Relaxed crystal structures

Ga23Ge2As23 (P3m1), relaxed in r2SCAN:
{"group": "P3m1", "cell": {"a": 8.025, "c": 19.647}, "sites": [["Ge", "1a", 0, 0, 0.0007], ["Ga", "3d", 0.4975, 0.5025, 0.0025], ["As", "1a", 0, 0, 0.1251], ["As", "3d", 0.5004, 0.4996, 0.1262], ["Ga", "1c", "2/3", "1/3", 0.1694], ["Ga", "3d", 0.1677, 0.8323, 0.1683], ["As", "1c", "2/3", "1/3", 0.2932], ["As", "3d", 0.1666, 0.8334, 0.2918], ["Ga", "1b", "1/3", "2/3", 0.336], ["Ga", "3d", 0.834, 0.166, 0.3348], ["Ge", "1b", "1/3", "2/3", 0.4585], ["As", "3d", 0.832, 0.168, 0.4593], ["Ga", "1a", 0, 0, 0.4975], ["Ga", "3d", 0.4963, 0.5037, 0.4977], ["As", "1a", 0, 0, 0.6237], ["As", "3d", 0.5012, 0.4988, 0.6242], ["Ga", "1c", "2/3", "1/3", 0.6666], ["Ga", "3d", 0.1672, 0.8328, 0.6639], ["As", "1c", "2/3", "1/3", 0.7933], ["As", "3d", 0.1669, 0.8331, 0.7903], ["Ga", "1b", "1/3", "2/3", 0.8317], ["Ga", "3d", 0.8347, 0.1653, 0.8313], ["As", "1b", "1/3", "2/3", 0.9574], ["As", "3d", 0.8323, 0.1677, 0.9579]]}

Ga23Sn2As23 (Pmm2), relaxed in r2SCAN:
{"group": "Pmm2", "cell": {"a": 8.08, "b": 12.11, "c": 11.411}, "sites": [["Sn", "1a", 0, 0, -0.0044], ["Ga", "1c", 0.5, 0, 0.0029], ["Ga", "2g", 0, 0.3333, 0.002], ["Ga", "2h", 0.5, 0.334, -0.0006], ["As", "1b", 0, 0.5, 0.1255], ["As", "1d", 0.5, 0.5, 0.1249], ["As", "2g", 0, 0.1713, 0.1323], ["As", "2h", 0.5, 0.167, 0.1251], ["Ga", "2f", 0.2501, 0.5, 0.2495], ["Ga", "4i", 0.2531, 0.1655, 0.2526], ["As", "2e", 0.2514, 0, 0.3775], ["As", "4i", 0.2486, 0.3322, 0.3725], ["Ga", "1a", 0, 0, 0.5008], ["Ga", "1c", 0.5, 0, 0.5037], ["Ga", "2g", 0, 0.3354, 0.4994], ["Ga", "2h", 0.5, 0.3311, 0.4944], ["As", "1b", 0, 0.5, 0.6274], ["Sn", "1d", 0.5, 0.5, 0.6262], ["As", "2g", 0, 0.1678, 0.6239], ["As", "2h", 0.5, 0.1675, 0.6218], ["Ga", "2f", 0.2442, 0.5, 0.7535], ["Ga", "4i", 0.2515, 0.1725, 0.7463], ["As", "2e", 0.2639, 0, 0.8645], ["As", "4i", 0.2468, 0.333, 0.8784]]}

Ga12BiAs11 (P3m1), relaxed in r2SCAN:
{"group": "P3m1", "cell": {"a": 8.093, "c": 9.91}, "sites": [["Ga", "1a", 0, 0, -0.017], ["Ga", "3d", 0.4999, 0.5001, 0.0039], ["Bi", "1a", 0, 0, 0.2511], ["As", "3d", 0.5, 0.5, 0.2536], ["Ga", "1c", "2/3", "1/3", 0.3356], ["Ga", "3d", 0.1757, 0.8243, 0.343], ["As", "1c", "2/3", "1/3", 0.5822], ["As", "3d", 0.1687, 0.8313, 0.5907], ["Ga", "1b", "1/3", "2/3", 0.6781], ["Ga", "3d", 0.8319, 0.1681, 0.6668], ["As", "1b", "1/3", "2/3", 0.9249], ["As", "3d", 0.8311, 0.1689, 0.9152]]}

Ga15SbAs16 (I-43m), relaxed in r2SCAN:
{"group": "I-43m", "cell": {"a": 11.447}, "sites": [["Sb", "2a", 0, 0, 0], ["Ga", "6b", 0, 0.5, 0.5], ["Ga", "24g", 0.2539, 0.2539, -0.0001], ["As", "8c", 0.1389, 0.1389, 0.1389], ["As", "24g", 0.3768, 0.3768, 0.1253]]}

Ga15BiAs16 (I-43m), relaxed in r2SCAN:
{"group": "I-43m", "cell": {"a": 11.461}, "sites": [["Bi", "2a", 0, 0, 0], ["Ga", "6b", 0, 0.5, 0.5], ["Ga", "24g", 0.2543, 0.2543, 0.0001], ["As", "8c", 0.1411, 0.1411, 0.1411], ["As", "24g", 0.3772, 0.3772, 0.1253]]}

Ga13BiAs12 (R3), relaxed in r2SCAN:
{"group": "R3", "cell": {"a": 14.571, "c": 9.903}, "sites": [["Bi", "3a", 0, 0, -0.0015], ["As", "9b", 0.0767, 0.3103, -0.0032], ["As", "9b", 0.1525, 0.6164, 0.0034], ["As", "9b", 0.3097, 0.2334, 0], ["As", "9b", 0.6159, 0.4642, -0.0055], ["Ga", "3a", 0, 0, 0.267], ["Ga", "9b", 0.0775, 0.3055, 0.246], ["Ga", "9b", 0.1537, 0.617, 0.2518], ["Ga", "9b", 0.3077, 0.2296, 0.249], ["Ga", "9b", 0.611, 0.4704, 0.2414]]}

TlGa11As12 (P3m1), relaxed in r2SCAN:
{"group": "P3m1", "cell": {"a": 8.08, "c": 9.897}, "sites": [["As", "1a", 0, 0, -0.016], ["As", "3d", 0.5003, 0.4997, 0.0043], ["Tl", "1a", 0, 0, 0.2515], ["Ga", "3d", 0.5, 0.5, 0.2536], ["As", "1c", "2/3", "1/3", 0.3345], ["As", "3d", 0.1759, 0.8241, 0.3434], ["Ga", "1c", "2/3", "1/3", 0.5821], ["Ga", "3d", 0.1683, 0.8317, 0.5908], ["As", "1b", "1/3", "2/3", 0.6777], ["As", "3d", 0.832, 0.168, 0.6673], ["Ga", "1b", "1/3", "2/3", 0.9246], ["Ga", "3d", 0.8314, 0.1686, 0.9161]]}

Ga16BiAs15 (P-4m2), relaxed in r2SCANh:
{"group": "P-4m2", "cell": {"a": 8.062, "c": 11.371}, "sites": [["Bi", "1a", 0, 0, 0], ["As", "1b", 0.5, 0.5, 0], ["As", "2g", 0, 0.5, -0.0003], ["As", "1c", 0.5, 0.5, 0.5], ["As", "1d", 0, 0, 0.5], ["As", "2g", 0, 0.5, 0.5], ["As", "8l", 0.2525, 0.2527, 0.2531], ["Ga", "4j", 0.2648, 0, 0.1344], ["Ga", "4k", 0.2507, 0.5, 0.1249], ["Ga", "4j", 0.2501, 0, 0.6246], ["Ga", "4k", 0.2526, 0.5, 0.6222]]}

Ga21Si2As21 (P1), relaxed in r2SCANh:
{"group": "P1", "cell": {"a": 7.986, "b": 10.565, "c": 11.975, "alpha": 93.66, "beta": 90.01, "gamma": 79.11}, "sites": [["Si", "1a", 0, 0.0004, 0.0015], ["Ga", "1a", 0.4992, 0.0024, 0.0057], ["Ga", "1a", 0.1838, 0.2726, 0.1849], ["Ga", "1a", 0.6805, 0.2707, 0.1852], ["Ga", "1a", 0.3651, 0.5397, 0.3674], ["Ga", "1a", 0.864, 0.5438, 0.364], ["Ga", "1a", 0.544, 0.8185, 0.5443], ["Ga", "1a", 0.0467, 0.8183, 0.5446], ["Ga", "1a", 0.7285, 0.0935, 0.7273], ["Ga", "1a", 0.2246, 0.094, 0.7274], ["Ga", "1a", 0.9098, 0.3603, 0.9075], ["Ga", "1a", 0.4094, 0.3628, 0.9078], ["Ga", "1a", 0.0909, 0.6343, 0.0877], ["Ga", "1a", 0.5919, 0.6342, 0.0908], ["Ga", "1a", 0.2729, 0.9128, 0.2735], ["Ga", "1a", 0.7711, 0.9113, 0.2732], ["Ga", "1a", 0.453, 0.1901, 0.4607], ["Ga", "1a", 0.9534, 0.1856, 0.4552], ["Ga", "1a", 0.6284, 0.456, 0.6331], ["Ga", "1a", 0.1439, 0.4538, 0.6316], ["Ga", "1a", 0.8208, 0.7264, 0.8182], ["Ga", "1a", 0.3158, 0.7262, 0.8173], ["As", "1a", 0.9447, 0.2216, 0.0688], ["As", "1a", 0.4426, 0.2292, 0.0692], ["As", "1a", 0.1243, 0.5019, 0.2488], ["As", "1a", 0.6254, 0.4993, 0.2493], ["As", "1a", 0.306, 0.7716, 0.4287], ["As", "1a", 0.8077, 0.7724, 0.4307], ["As", "1a", 0.4888, 0.0439, 0.6162], ["As", "1a", 0.9887, 0.0458, 0.6131], ["As", "1a", 0.6705, 0.3199, 0.7949], ["As", "1a", 0.1693, 0.3202, 0.795], ["As", "1a", 0.8519, 0.5885, 0.9763], ["As", "1a", 0.3532, 0.5903, 0.9764], ["As", "1a", 0.0337, 0.8657, 0.1553], ["As", "1a", 0.5344, 0.8619, 0.16], ["As", "1a", 0.2176, 0.1376, 0.344], ["As", "1a", 0.7142, 0.1356, 0.3441], ["Si", "1a", 0.3978, 0.411, 0.5237], ["As", "1a", 0.8964, 0.4118, 0.5257], ["As", "1a", 0.5796, 0.6849, 0.7059], ["As", "1a", 0.0784, 0.6816, 0.7036], ["As", "1a", 0.7659, 0.9563, 0.8902], ["As", "1a", 0.2558, 0.9561, 0.8898]]}

Ga16As15N (I-43m), relaxed in r2SCAN:
{"group": "I-43m", "cell": {"a": 11.18}, "sites": [["N", "2a", 0, 0, 0], ["As", "6b", 0, 0.5, 0.5], ["As", "24g", 0.2442, 0.2442, 0.0002], ["Ga", "8c", 0.106, 0.106, 0.106], ["Ga", "24g", 0.3721, 0.3721, 0.1256]]}

Ga16BiAs15 (I-43m), relaxed in r2SCAN:
{"group": "I-43m", "cell": {"a": 11.415}, "sites": [["Bi", "2a", 0, 0, 0], ["As", "6b", 0, 0.5, 0.5], ["As", "24g", 0.2526, 0.2526, 0.0001], ["Ga", "8c", 0.1341, 0.1341, 0.1341], ["Ga", "24g", 0.3765, 0.3765, 0.1247]]}
